Relaxed structures: amorphous SiO2/HfO2 with an oxide layer of 75% W and 25% Ta

Each slab has the added oxide between SiO2 below and HfO2 above. Learned potentials melted, quenched and relaxed it. DFT then relaxed only its middle, for up to 12 steps.

A slab (Hf24O119Si24Ta2W6), relaxed in r2SCAN:
175
Lattice="10.5 0 0 0 10.5 0 0 0 30" pbc="T T F"
O 6.755 5.609 5.043
O 3.919 6.022 5.033
O 10.026 8.776 5.05
O 9.316 6.219 5.05
O 8.464 3.611 5.218
O 1.366 6.71 5.216
O 8.96 0.891 5.432
Si 8.218 5.173 5.617
Si 10.4 7.28 5.617
O 2.693 2.35 5.73
Si 5.292 5.45 5.717
O 5.055 3.831 5.784
O 0.951 0.298 5.897
Si 9.948 10.167 5.9
Si 8.991 2.382 6.136
Si 2.692 6.386 6.067
O 4.995 1.237 6.425
Si 4.161 2.634 6.402
O 0.071 2.704 6.409
Si 1.38 1.749 6.495
O 3.12 7.67 6.962
O 5.299 9.043 7.036
O 5.401 6.365 7.083
O 2.547 5.173 7.161
O 8.339 5.241 7.236
O 10.437 7.407 7.248
O 9.418 9.768 7.398
O 8.08 2.36 7.49
Si 5.199 0.071 7.551
Si 4.609 7.704 7.619
O 3.86 3.095 7.924
O 1.715 1.569 8.059
Si 9.597 8.398 8.248
O 6.625 0.3 8.258
O 3.906 0.121 8.529
Si 3.162 4.442 8.488
O 8.208 7.57 8.517
Si 8.342 5.941 8.676
Si 7.503 1.548 8.764
Si 2.712 0.984 9.171
O 4.364 5.158 9.299
O 4.505 7.701 9.253
O 7.135 5.301 9.531
O 1.968 4.334 9.582
O 9.67 5.699 9.611
O 10.338 8.693 9.647
O 8.759 1.072 9.656
O 6.502 2.349 9.774
O 1.786 0.114 10.149
O 3.337 2.1 10.15
Si 4.372 6.45 10.291
Si 2.113 4.85 11.127
Si 6.865 5.309 11.133
O 2.961 6.267 11.119
Si 9.781 5.819 11.239
Si 8.891 0.824 11.252
O 5.656 6.401 11.301
Si 10.123 8.776 11.266
Si 6.372 2.394 11.404
O 8.822 9.722 11.534
Si 1.262 0.432 11.647
O 10.387 1.322 11.667
Si 3.453 2.253 11.745
O 0.602 4.993 11.704
O 6.321 3.952 11.777
O 9.996 7.3 11.809
O 8.313 5.475 11.854
O 7.656 1.579 11.983
O 2.949 3.78 12.049
O 4.988 1.865 12.077
O 0.837 9.447 12.127
O 2.432 1.204 12.459
O 3.674 8.802 12.839
O 9.403 3.135 13.679
W 3.165 8.508 14.428
O 1.75 7.305 14.457
O 0.88 1.64 14.838
O 3.973 6.568 14.804
O 6.534 1.074 14.886
O 9.532 6.633 14.891
O 0.919 4.411 15.062
O 6.577 5.501 15.14
O 2.361 9.999 15.068
W 10.15 3 15.178
Ta 2.169 5.731 15.6
O 7.171 7.837 15.63
O 4.693 8.712 15.575
W 5.604 7.048 15.805
W 8.319 5.938 15.867
O 9.004 1.669 16.093
O 3.74 1.773 16.108
O 8.992 4.239 16.156
O 3.494 4.554 16.242
Ta 2.063 1.111 16.282
W 7.226 1.282 16.413
O 1.163 2.53 17.224
O 6.315 2.701 17.193
O 1.637 6.431 17.179
O 6.898 10.273 17.302
Hf 4.238 3.253 17.499
O 5.527 6.538 17.484
O 8.385 6.493 17.549
O 1.821 10.248 17.67
O 3.231 2.003 18.736
O 8.16 1.35 19.038
O 5.25 4.221 18.985
O 2.755 4.651 18.95
O 0.236 8.381 19.052
O 8.028 8.38 19.147
O 0.214 4.723 19.151
Hf 6.95 6.682 19.223
O 2.649 8.227 19.216
O 5.551 8.383 19.188
O 5.61 1.242 19.281
Hf 1.47 3.029 19.335
O 7.782 4.726 19.259
Hf 1.566 6.361 19.295
O 0.6 1.047 19.412
W 1.441 9.759 19.392
Hf 6.823 10.047 19.447
Hf 6.871 2.945 19.515
O 2.907 10.201 20.507
Hf 4.156 1.371 20.627
Hf 4.11 4.689 20.631
Hf 9.331 4.762 20.643
Hf 4.215 8.194 20.61
Hf 9.428 1.276 20.655
Hf 9.373 8.252 20.665
O 3.01 6.406 20.77
O 5.534 6.438 20.913
O 8.263 6.552 20.852
O 8.285 10.072 20.935
O 2.919 3.016 20.955
O 8.274 2.962 21
O 0.294 6.547 21.003
O 0.252 2.999 21.051
O 5.541 3.007 21.144
O 0.364 9.824 21.083
O 5.446 9.988 21.122
O 4.39 1.237 22.755
O 9.64 1.242 22.753
O 4.394 4.738 22.755
O 9.643 4.743 22.754
O 4.395 8.243 22.758
O 9.647 8.235 22.756
O 1.665 1.237 22.948
O 6.918 4.739 22.949
O 1.673 8.237 22.949
O 6.914 1.238 22.952
O 1.668 4.738 22.951
O 6.92 8.236 22.951
Hf 0.551 2.988 23.236
Hf 5.8 2.988 23.239
Hf 0.553 6.488 23.239
Hf 5.804 6.487 23.24
Hf 0.553 9.986 23.235
Hf 5.801 9.986 23.24
Hf 3.136 1.236 24.338
Hf 8.385 1.238 24.337
Hf 3.136 4.735 24.339
Hf 8.388 4.738 24.339
Hf 3.139 8.236 24.34
Hf 8.39 8.236 24.339
O 4.427 2.987 24.707
O 9.678 2.99 24.705
O 4.431 6.485 24.709
O 9.681 6.487 24.711
O 4.431 9.988 24.713
O 9.68 9.989 24.703
O 1.987 2.985 24.765
O 7.237 2.989 24.766
O 1.989 6.487 24.769
O 7.24 6.487 24.768
O 1.988 9.985 24.765
O 7.239 9.986 24.766

A slab (Hf24O119Si24Ta2W6), relaxed in r2SCAN:
175
Lattice="10.5 0 0 0 10.5 0 0 0 31" pbc="T T F"
O 10.09 9.16 5.425
O 9.346 1.275 5.509
O 10.116 6.56 5.495
O 9.196 4.045 5.641
O 2.081 8.043 5.734
Si 0.441 7.893 6.006
O 7.469 5.895 6.175
Si 9.2 10.285 6.201
Si 9.087 5.543 6.286
O 4.703 9.292 6.325
O 7.614 9.796 6.297
Si 9.341 2.633 6.43
O 5.853 1.203 6.491
O 4.55 5.86 6.482
Si 3.198 8.731 6.807
Si 6.062 10.117 6.836
Si 6.083 5.442 6.948
O 5.995 3.833 6.952
O 0.166 2.857 7.332
Si 6.465 2.39 7.434
O 8.076 2.392 7.41
O 2.293 9.936 7.401
O 0.282 7.858 7.648
O 10.027 10.475 7.606
O 1.754 5.787 7.749
Si 3.392 6.002 7.683
O 9.614 5.577 7.863
O 3.493 7.612 7.959
Si 1.002 10.329 8.3
O 6.267 6.156 8.391
Si 0.398 6.431 8.458
O 6.15 9.936 8.453
O 3.85 4.76 8.652
O 1.461 1.271 8.882
Si 0.568 2.601 8.874
O 6.029 2.026 8.952
O 1.528 3.744 9.477
Si 6.398 0.57 9.583
O 9.73 2.501 9.745
O 0.828 9.489 9.668
Si 3.072 3.986 9.9
O 7.945 0.492 10.045
Si 6.33 5.989 9.977
O 0.303 6.518 10.07
O 3.721 2.582 10.378
O 6.335 4.396 10.361
O 7.72 6.52 10.626
O 5.185 6.9 10.716
O 5.395 0.532 10.829
Si 8.961 1.53 10.771
O 3.073 4.962 11.165
Si 0.546 9.817 11.224
O 10.108 0.628 11.503
Si 4.582 1.78 11.499
O 8.063 2.564 11.637
Si 6.844 3.636 11.728
Si 0.11 6.946 11.66
O 10.28 8.515 11.768
O 1.958 9.874 11.982
O 5.559 2.822 12.263
Si 7.779 6.322 12.252
Si 5.09 7.445 12.268
O 1.458 6.532 12.444
O 4.437 8.923 12.421
O 9.367 6.344 12.533
O 3.736 1.052 12.646
Si 2.764 5.586 12.609
O 7.284 4.837 12.716
O 6.633 7.345 12.854
Si 3.301 10.004 12.864
O 4.064 6.449 13.039
O 2.492 4.424 13.71
O 2.953 9.88 14.433
O 8.42 9.765 14.613
O 0.611 8.944 15.098
O 2.176 1.973 15.361
Ta 2.841 3.837 15.511
Ta 1.775 0.154 15.727
O 4.015 5.414 15.721
W 9.555 9.454 15.844
O 5.427 0.234 16.3
O 10.366 0.516 16.355
O 4.208 3.023 16.676
O 1.614 4.439 16.674
O 8.855 8.243 17.022
O 5.667 8.147 17.136
Hf 4.464 6.516 17.216
O 2.501 10.145 17.273
O 10.004 3.091 17.64
W 5.553 9.883 17.764
O 2.841 7.369 17.852
O 6.429 3.093 18.306
O 0.548 8.817 18.344
W 4.747 2.951 18.421
W 0.677 4.01 18.436
O 0.123 5.784 18.436
O 4.583 5.074 18.547
O 7.116 10.313 18.539
O 4.669 1.087 18.745
O 7.758 6.371 18.838
Hf 9.533 7.451 18.813
O 2.317 3.064 18.888
W 2.22 8.734 19.002
O 4.15 9.221 18.999
O 0.275 3.53 20.179
O 9.028 8.943 20.245
O 2.292 10.279 20.208
O 4.389 3.271 20.275
O 5.813 6.834 20.356
O 1.908 7.709 20.397
O 8.454 4.249 20.486
O 2.388 5.175 20.551
W 7.618 5.819 20.567
Hf 4.413 0.122 20.679
Hf 4.416 5.402 20.651
O 9.41 6.564 20.737
O 5.922 9.295 20.701
Hf 7.695 10.429 20.668
O 8.889 1.41 20.974
O 6.083 1.271 21.128
Hf 2.219 3.194 21.1
O 6.19 4.634 21.225
O 3.43 1.566 21.779
Hf 9.465 3.029 21.822
O 0.835 1.885 21.987
O 3.93 6.81 22.11
Hf 5.62 7.979 22.128
Hf 1.811 0.234 22.175
Hf 5.676 2.908 22.167
O 7.474 6.877 22.193
Hf 9.305 8.095 22.177
Hf 1.875 6.185 22.26
O 3.999 9.515 22.45
O 3.898 4.102 22.514
O 0.768 4.369 22.518
O 7.63 9.418 22.542
O 0.268 9.616 22.553
O 7.564 3.263 22.713
O 0.394 7.176 22.827
O 2.225 0.414 24.22
O 5.737 0.408 24.224
O 9.237 0.413 24.222
O 2.22 5.661 24.217
O 5.736 5.658 24.219
O 9.224 5.664 24.22
O 2.225 3.138 24.411
O 5.728 3.132 24.408
O 9.226 3.137 24.413
O 2.231 8.388 24.406
O 5.733 8.385 24.412
O 9.232 8.386 24.417
Hf 0.475 4.256 24.701
Hf 3.977 4.251 24.698
Hf 7.477 4.255 24.703
Hf 0.481 9.508 24.704
Hf 3.982 9.504 24.703
Hf 7.484 9.504 24.706
Hf 2.226 1.671 25.802
Hf 5.729 1.67 25.803
Hf 9.229 1.67 25.803
Hf 2.228 6.921 25.797
Hf 5.731 6.918 25.8
Hf 9.23 6.918 25.804
O 0.482 0.38 26.177
O 3.979 0.379 26.171
O 7.485 0.38 26.175
O 0.476 2.822 26.23
O 3.978 2.82 26.228
O 7.475 2.821 26.232
O 0.475 5.63 26.172
O 3.978 5.628 26.163
O 7.479 5.629 26.176
O 0.484 8.071 26.23
O 3.979 8.068 26.229
O 7.479 8.07 26.234

A slab (Hf24O119Si24Ta2W6), relaxed in r2SCAN:
175
Lattice="10.5 0 0 0 10.5 0 0 0 30" pbc="T T F"
O 8.869 8.301 5.087
O 10.175 5.834 5.208
O 0.759 0.532 5.344
O 6.502 7.397 5.334
O 6.655 10.052 5.337
O 0.396 3.266 5.39
O 6.299 2.237 5.473
O 8.28 4 5.488
O 0.887 8.255 5.649
Si 7.415 8.677 5.731
Si 10.03 7.358 5.775
Si 9.808 4.388 5.883
O 5.803 4.938 5.886
Si 6.811 3.659 6.08
Si 0.844 1.93 6.195
Si 6.358 0.833 6.318
Si 0.954 9.727 6.33
Si 6.037 6.415 6.529
O 2.39 1.992 6.758
O 4.859 0.7 7.034
O 2.43 9.941 6.998
O 7.738 0.859 7.217
O 4.779 7.23 7.171
O 9.678 7.114 7.338
O 10.222 1.77 7.394
O 7.6 8.695 7.374
O 10.159 9.803 7.352
Si 3.263 0.778 7.468
O 9.866 4.404 7.497
O 6.827 3.411 7.676
O 7.197 6.24 7.688
Si 9.21 0.554 7.864
Si 8.287 7.394 8.106
O 2.878 5.903 8.239
O 4.265 3.652 8.495
Si 3.914 7.117 8.514
O 1.462 3.716 8.846
Si 5.842 3.558 8.947
Si 10.376 4.12 9.011
Si 2.9 4.454 9.031
O 3.26 0.865 9.109
O 3.039 8.332 9.068
O 9.031 0.389 9.418
O 8.65 7.571 9.634
O 6.008 2.182 9.727
O 5.008 6.882 9.717
O 9.47 3 9.82
O 10.292 5.507 9.886
O 6.31 4.71 9.989
O 0.691 8.051 10.159
Si 9.983 7.012 10.397
Si 9.158 1.541 10.529
Si 2.25 8.291 10.497
O 2.987 4.672 10.636
Si 3.394 0.589 10.711
Si 5.817 6.01 10.819
O 2.631 9.72 11.138
Si 6.17 1.671 11.236
O 4.941 0.573 11.272
O 10.464 1.091 11.364
O 7.762 1.334 11.351
O 2.671 7.116 11.522
O 2.566 1.726 11.554
O 7.033 6.756 11.552
Si 3.226 5.64 11.924
O 9.562 7.108 11.961
O 4.84 5.688 12.059
Si 1.107 1.863 12.215
O 0.55 3.437 12.289
O 5.939 2.822 12.38
Si 8.093 7.409 12.563
O 7.714 9.016 12.743
O 2.682 5.146 13.349
O 8.509 2.7 13.486
O 0.829 1.572 13.789
O 6.169 0.81 13.871
W 10.096 3.269 13.914
O 8.059 6.943 14.099
W 6.308 3.006 14.238
O 9.81 4.967 14.345
W 6.953 9.768 14.29
O 7.041 4.6 14.41
O 4.66 3.501 14.763
O 5.767 8.68 15.059
Ta 3.273 4.921 15.231
O 1.976 3.295 15.393
O 4.535 6.307 15.401
O 8.144 10.161 15.462
W 8.323 5.813 15.633
O 1.841 6.493 15.641
O 6.994 2.27 15.741
O 10.096 2.659 15.689
O 2.517 0.556 16.398
W 1.365 1.9 16.447
O 9.652 6.781 16.392
O 6.928 6.464 16.518
O 8.5 4.315 16.591
Ta 5.17 7.58 16.769
O 3.71 8.686 17.048
O 10.309 0.852 17.079
Hf 8.549 2.253 17.115
O 3.315 4.676 17.067
W 0.999 6.943 17.142
O 0.522 8.662 17.552
O 6.331 8.827 17.611
O 0.582 5.309 17.945
O 1.808 2.529 18.015
O 2.331 6.935 18.359
Hf 3.211 10.148 18.37
O 8.198 0.675 18.544
O 7.15 2.993 18.485
O 5.045 6.446 18.499
O 9.672 2.824 18.741
Hf 10.058 10.116 18.698
O 4.917 0.668 18.777
Hf 2.813 4.992 18.994
O 8.168 5.591 19.091
O 1.409 0.189 19.189
Hf 6.312 4.664 19.24
Hf 6.689 9.94 19.159
O 4.415 3.747 19.351
O 8.701 8.768 19.368
Hf 10.021 4.713 19.596
O 3.677 8.969 19.835
O 1.469 3.986 20.046
Hf 8.229 2.205 20.327
Hf 1.07 2.029 20.351
Hf 4.88 2.07 20.376
Hf 8.111 7.179 20.418
Hf 4.638 7.387 20.416
O 6.415 8.502 20.485
O 9.877 0.752 20.65
O 3.254 5.966 20.744
O 6.564 0.822 20.785
O 2.995 1.425 20.75
O 6.537 3.397 20.803
O 6.35 6.031 20.834
O 9.886 6.258 20.857
O 9.738 3.374 21.052
O 1.189 2.015 22.493
O 4.693 2.011 22.492
O 8.197 2.014 22.496
O 1.193 7.266 22.505
O 4.695 7.261 22.501
O 8.2 7.263 22.5
O 1.196 4.739 22.701
O 4.693 4.735 22.69
O 8.198 4.737 22.695
O 1.197 9.986 22.692
O 4.698 9.984 22.687
O 8.201 9.986 22.69
Hf 2.947 0.601 22.972
Hf 6.449 0.602 22.976
Hf 9.948 0.605 22.979
Hf 2.946 5.853 22.988
Hf 6.445 5.852 22.982
Hf 9.947 5.855 22.989
Hf 1.195 3.263 24.083
Hf 4.694 3.263 24.078
Hf 8.195 3.266 24.082
Hf 1.198 8.52 24.087
Hf 4.699 8.517 24.082
Hf 8.2 8.518 24.083
O 2.943 1.97 24.443
O 6.445 1.97 24.448
O 9.945 1.973 24.453
O 2.947 4.412 24.515
O 6.442 4.412 24.505
O 9.945 4.414 24.515
O 2.947 7.224 24.459
O 6.45 7.222 24.453
O 9.947 7.225 24.463
O 2.95 9.667 24.506
O 6.449 9.664 24.504
O 9.949 9.669 24.51

A slab (Hf24O119Si24Ta2W6), relaxed in r2SCAN:
175
Lattice="10.5 0 0 0 10.5 0 0 0 31" pbc="T T F"
O 4.819 0.511 5.486
O 2.461 5.691 5.65
O 5.513 8.206 5.638
O 10.147 10.12 5.726
O 2.208 0.648 5.814
O 3.628 3.132 5.84
O 5.112 5.533 5.827
O 7.657 6.452 5.791
O 1.726 8.403 5.753
O 7.354 10.024 5.754
O 10.402 6.494 6.02
Si 5.764 9.775 6.082
Si 3.611 1.467 6.163
Si 6.106 6.777 6.23
Si 1.202 9.896 6.233
Si 3.704 4.766 6.253
Si 1.471 6.856 6.288
Si 8.765 9.824 6.571
Si 8.962 6.721 6.762
O 8.879 8.307 7.167
O 5.441 9.821 7.689
O 8.666 0.412 7.761
O 3.866 1.414 7.763
O 6.324 6.992 7.836
O 1.096 9.805 7.837
O 8.414 3.063 7.908
O 3.632 4.993 7.873
O 1.766 6.825 7.897
O 8.94 5.704 8.042
Si 5.03 0.634 8.58
O 6.371 1.542 8.63
Si 7.987 1.631 8.557
Si 3.048 6.274 8.718
Si 8.961 4.293 8.838
O 4.09 7.516 8.916
O 0.04 3.918 9.199
Si 5.591 7.025 9.245
Si 0.957 10.333 9.331
O 0.934 1.463 9.367
O 5.579 5.501 9.767
O 10.151 9.491 9.839
O 8.667 1.726 10.044
O 4.721 10.397 9.984
Si 0.98 2.939 10.102
O 7.881 4.336 10.09
O 2.431 6.146 10.242
O 2.171 9.859 10.266
O 2.382 3.658 10.433
O 6.229 7.8 10.474
O 7.552 10.03 10.649
Si 6.342 4.445 10.682
O 5.35 3.167 10.824
Si 3.434 0.1 10.946
O 3.33 1.654 11.004
Si 9.113 9.61 11.038
Si 3.735 3.223 11.383
Si 9.366 1.783 11.488
O 0.168 2.714 11.511
Si 7.006 8.736 11.483
Si 2.768 5.966 11.822
O 8.573 8.26 11.818
O 4.041 4.947 11.903
O 9.703 0.288 11.977
O 6.743 4.919 12.254
O 2.964 7.479 12.407
O 3.507 9.998 12.438
O 8.301 2.436 12.545
O 6.131 9.018 12.791
O 3.514 2.886 13.024
O 1.922 5.272 13.059
Si 2.906 8.788 13.319
W 7.758 3.924 13.424
O 9.046 4.867 13.987
O 1.487 9.136 14.056
Ta 3.149 4.252 14.222
Si 5.552 9.317 14.261
O 10.084 0.65 14.462
O 4.021 8.747 14.527
O 5.763 0.325 14.719
O 6.875 3.281 14.815
O 4.37 5.846 14.868
O 2.446 0.868 15.163
O 6.203 8.091 15.192
O 1.823 3.675 15.339
W 0.884 10.461 15.301
O 0.146 6.896 15.366
O 4.269 3.112 15.575
Hf 5.933 1.837 16.044
W 5.133 6.916 16.148
O 8.463 8.379 16.273
Hf 2.638 2.285 16.679
O 0.631 1.3 16.79
O 6.22 5.694 16.766
W 9.872 7.384 16.793
O 0.388 9.289 16.804
O 3.478 6.921 17.034
O 6.989 0.492 17.143
O 4.445 1.356 17.28
O 8.892 5.714 17.257
O 6.958 3.348 17.505
O 5.796 8.056 17.794
O 2.615 4.064 17.898
Hf 7.561 9.318 17.921
O 0.852 6.862 18.013
W 7.562 4.853 18.203
Ta 2.528 5.819 18.32
Hf 0.386 0.224 18.499
O 2.384 0.907 18.5
O 9.198 8.1 18.702
O 8.871 0.212 19.02
Hf 4.208 0.49 19.102
O 6.608 5.982 19.364
O 3.962 6.165 19.537
O 3.749 9.102 19.535
O 0.409 2.062 19.596
O 5.623 1.984 19.748
O 8.382 4.259 19.662
O 6.404 9.679 19.689
Hf 5.314 7.769 19.936
O 1.034 9.286 19.867
O 1.515 5.767 20.034
Hf 0.122 7.372 20.051
Hf 7.293 0.956 20.292
O 3.603 0.766 21.065
O 9.24 6.495 21.059
O 8.856 1.926 21.278
W 0.117 2.183 21.328
Hf 7.517 5.615 21.333
Hf 2.562 9.339 21.302
O 3.628 4.075 21.453
Hf 2.924 5.924 21.474
Hf 4.777 2.484 21.59
O 6.411 7.25 21.596
O 3.871 7.734 21.556
O 0.671 3.816 21.813
O 1.318 7.619 21.803
O 0.97 0.639 21.854
O 6.28 0.837 21.927
O 6.332 3.961 21.861
O 2.457 2.296 23.501
O 7.709 2.297 23.519
O 2.452 5.795 23.5
O 7.704 5.8 23.518
O 2.458 9.309 23.502
O 7.713 9.306 23.519
O 5.183 2.299 23.711
O 10.427 2.296 23.705
O 5.179 5.8 23.705
O 10.424 5.795 23.702
O 5.184 9.301 23.71
O 10.43 9.298 23.707
Hf 1.044 0.548 23.987
Hf 6.299 0.55 24.004
Hf 1.04 4.046 23.985
Hf 6.295 4.049 24.001
Hf 1.039 7.547 23.983
Hf 6.294 7.55 24.002
Hf 3.704 2.298 25.092
Hf 8.961 2.294 25.102
Hf 3.702 5.798 25.089
Hf 8.958 5.794 25.101
Hf 3.706 9.301 25.09
Hf 8.963 9.296 25.102
O 4.853 0.548 25.524
O 7.667 0.549 25.48
O 10.11 0.545 25.522
O 2.413 0.553 25.462
O 2.409 4.05 25.458
O 7.663 4.048 25.475
O 10.106 4.045 25.519
O 4.849 4.051 25.519
O 4.849 7.549 25.52
O 7.664 7.549 25.475
O 10.106 7.543 25.517
O 2.41 7.55 25.452

A slab (Hf24O119Si24Ta2W6), relaxed in r2SCAN:
175
Lattice="10.5 0 0 0 10.5 0 0 0 31" pbc="T T F"
O 3.032 5.545 5.479
O 1.016 7.548 5.514
O 3.666 2.724 5.556
O 10.329 9.98 5.704
O 8.821 7.913 5.78
O 4.324 0.111 5.941
O 6.169 8.656 5.904
O 1.853 0.997 6.087
O 6.963 6.157 6.144
O 3.54 8.05 6.142
O 9.912 2.078 6.2
Si 3.625 4.202 6.245
Si 2.386 6.914 6.161
Si 10.304 8.427 6.183
Si 3.38 1.358 6.408
Si 7.364 7.682 6.448
Si 0.332 0.782 6.523
Si 4.714 9.126 6.485
O 7.902 3.769 6.632
O 5.187 4.408 6.613
O 10.488 4.592 6.924
Si 6.7 4.818 6.99
Si 9.413 3.357 7.068
O 2.556 3.998 7.469
O 1.871 6.428 7.645
O 10.494 8.426 7.813
Si 1.29 4.928 7.881
O 3.558 1.579 8.014
O 7.48 7.823 8.047
O 0.295 0.471 8.126
O 4.841 9.188 8.087
O 9.469 2.91 8.629
O 6.757 5.049 8.601
Si 10.331 9.633 8.902
O 4.723 3.605 9.229
Si 4.097 2.102 9.407
O 0.789 4.623 9.391
O 8.808 9.619 9.366
Si 7.684 8.479 9.493
Si 4.974 9.671 9.63
Si 5.629 4.834 9.736
O 4.891 0.769 9.916
Si 10.129 3.61 9.94
O 4.727 6.161 9.95
O 6.463 9.316 10.081
O 2.763 2.233 10.244
O 0.598 9.756 10.372
O 4.025 8.681 10.518
O 7.927 7.307 10.574
O 0.322 2.538 10.93
O 9.013 4.322 10.851
O 6.38 4.44 11.096
O 0.407 6.792 11.082
Si 4.382 7.213 11.161
Si 1.821 2.296 11.487
Si 7.789 4.446 11.882
Si 0.924 9.998 11.942
O 3.123 6.642 12.009
O 5.704 7.295 12.098
Si 7.329 7.262 12.1
O 1.745 0.878 12.298
O 4.964 2.154 12.4
O 1.883 8.807 12.42
O 2.425 3.413 12.471
W 1.292 6.999 12.508
O 7.863 5.836 12.702
O 7.68 3.175 12.909
O 7.914 8.471 12.957
O 10.284 10.194 13.15
O 1.18 5.405 13.52
W 6.127 2.369 13.634
O 0.019 7.614 13.687
Si 1.61 3.895 13.77
O 0.425 2.828 13.956
O 6.394 0.719 14.428
Hf 9.138 8.837 14.431
Hf 0.608 1.009 14.675
O 5.442 3.434 14.784
O 2.515 3.885 15.123
O 9.425 0.143 15.503
O 2.207 0.239 15.507
O 7.369 8.778 15.554
O 4.471 9.313 15.676
Ta 6.182 10.057 16.005
O 9.876 7.881 16.192
O 0.172 1.96 16.468
Si 3.39 10.266 16.514
Ta 2.636 4.809 16.746
O 7.399 1.275 16.822
O 4.463 0.982 16.874
O 4.298 5.589 16.999
O 1.378 6.132 17.003
W 9.213 1.216 17.25
O 9.348 5.343 17.367
W 10.121 6.838 17.606
O 2.864 9.512 17.84
O 6.199 9.731 17.905
O 5.836 3.671 17.95
O 2.549 3.611 18.091
Si 5.326 5.165 18.232
O 9.605 10.354 18.263
Hf 5.656 1.757 18.384
O 6.41 6.323 18.372
O 9.36 2.621 18.52
O 8.702 7.677 18.647
Hf 6.608 8.19 19.121
O 0.625 7.372 19.231
O 7.167 1.462 19.566
O 4.315 5.172 19.599
O 4.625 7.913 19.707
O 4.43 0.172 19.834
O 8.31 4.599 19.834
O 0.744 4.774 19.811
Hf 3.028 9.13 19.808
O 4.454 2.513 19.896
Hf 9.773 8.882 20.038
O 1.074 9.904 19.997
O 1.03 2.392 20.111
W 9.763 3.559 20.093
Hf 2.752 3.584 20.166
O 7.854 9.469 20.213
O 6.549 7.309 21.032
O 2.618 7.432 21.116
Hf 0.937 6.285 21.213
Hf 4.577 6.41 21.198
Hf 7.705 0.695 21.267
O 9.295 2.252 21.25
Hf 1.069 0.844 21.371
W 4.568 1.18 21.429
Hf 7.889 5.903 21.379
O 9.638 7.322 21.359
O 2.906 2.131 21.722
O 2.675 4.93 21.705
O 9.734 10.258 21.735
O 6.021 2.115 21.824
O 9.792 4.771 21.816
O 6.137 5 21.827
O 2.841 10.181 21.757
O 5.934 10.194 21.832
O 0.921 0.824 23.439
O 4.429 0.825 23.434
O 7.931 0.82 23.443
O 0.918 6.071 23.44
O 4.427 6.07 23.436
O 7.923 6.07 23.439
O 0.922 3.546 23.628
O 4.425 3.549 23.629
O 7.922 3.542 23.629
O 0.926 8.799 23.631
O 4.43 8.8 23.619
O 7.932 8.795 23.631
Hf 2.672 4.667 23.921
Hf 6.176 4.667 23.923
Hf 9.671 4.665 23.921
Hf 2.679 9.918 23.917
Hf 6.183 9.918 23.918
Hf 9.679 9.918 23.929
Hf 0.924 2.082 25.02
Hf 4.426 2.083 25.018
Hf 7.924 2.082 25.024
Hf 0.923 7.332 25.02
Hf 4.426 7.335 25.013
Hf 7.925 7.33 25.021
O 2.68 0.794 25.385
O 6.176 0.794 25.387
O 9.679 0.793 25.4
O 2.673 3.235 25.448
O 9.673 3.234 25.449
O 2.674 6.046 25.386
O 6.176 6.045 25.392
O 9.673 6.041 25.392
O 2.679 8.485 25.442
O 6.174 8.486 25.443
O 6.174 3.236 25.453
O 9.676 8.483 25.456
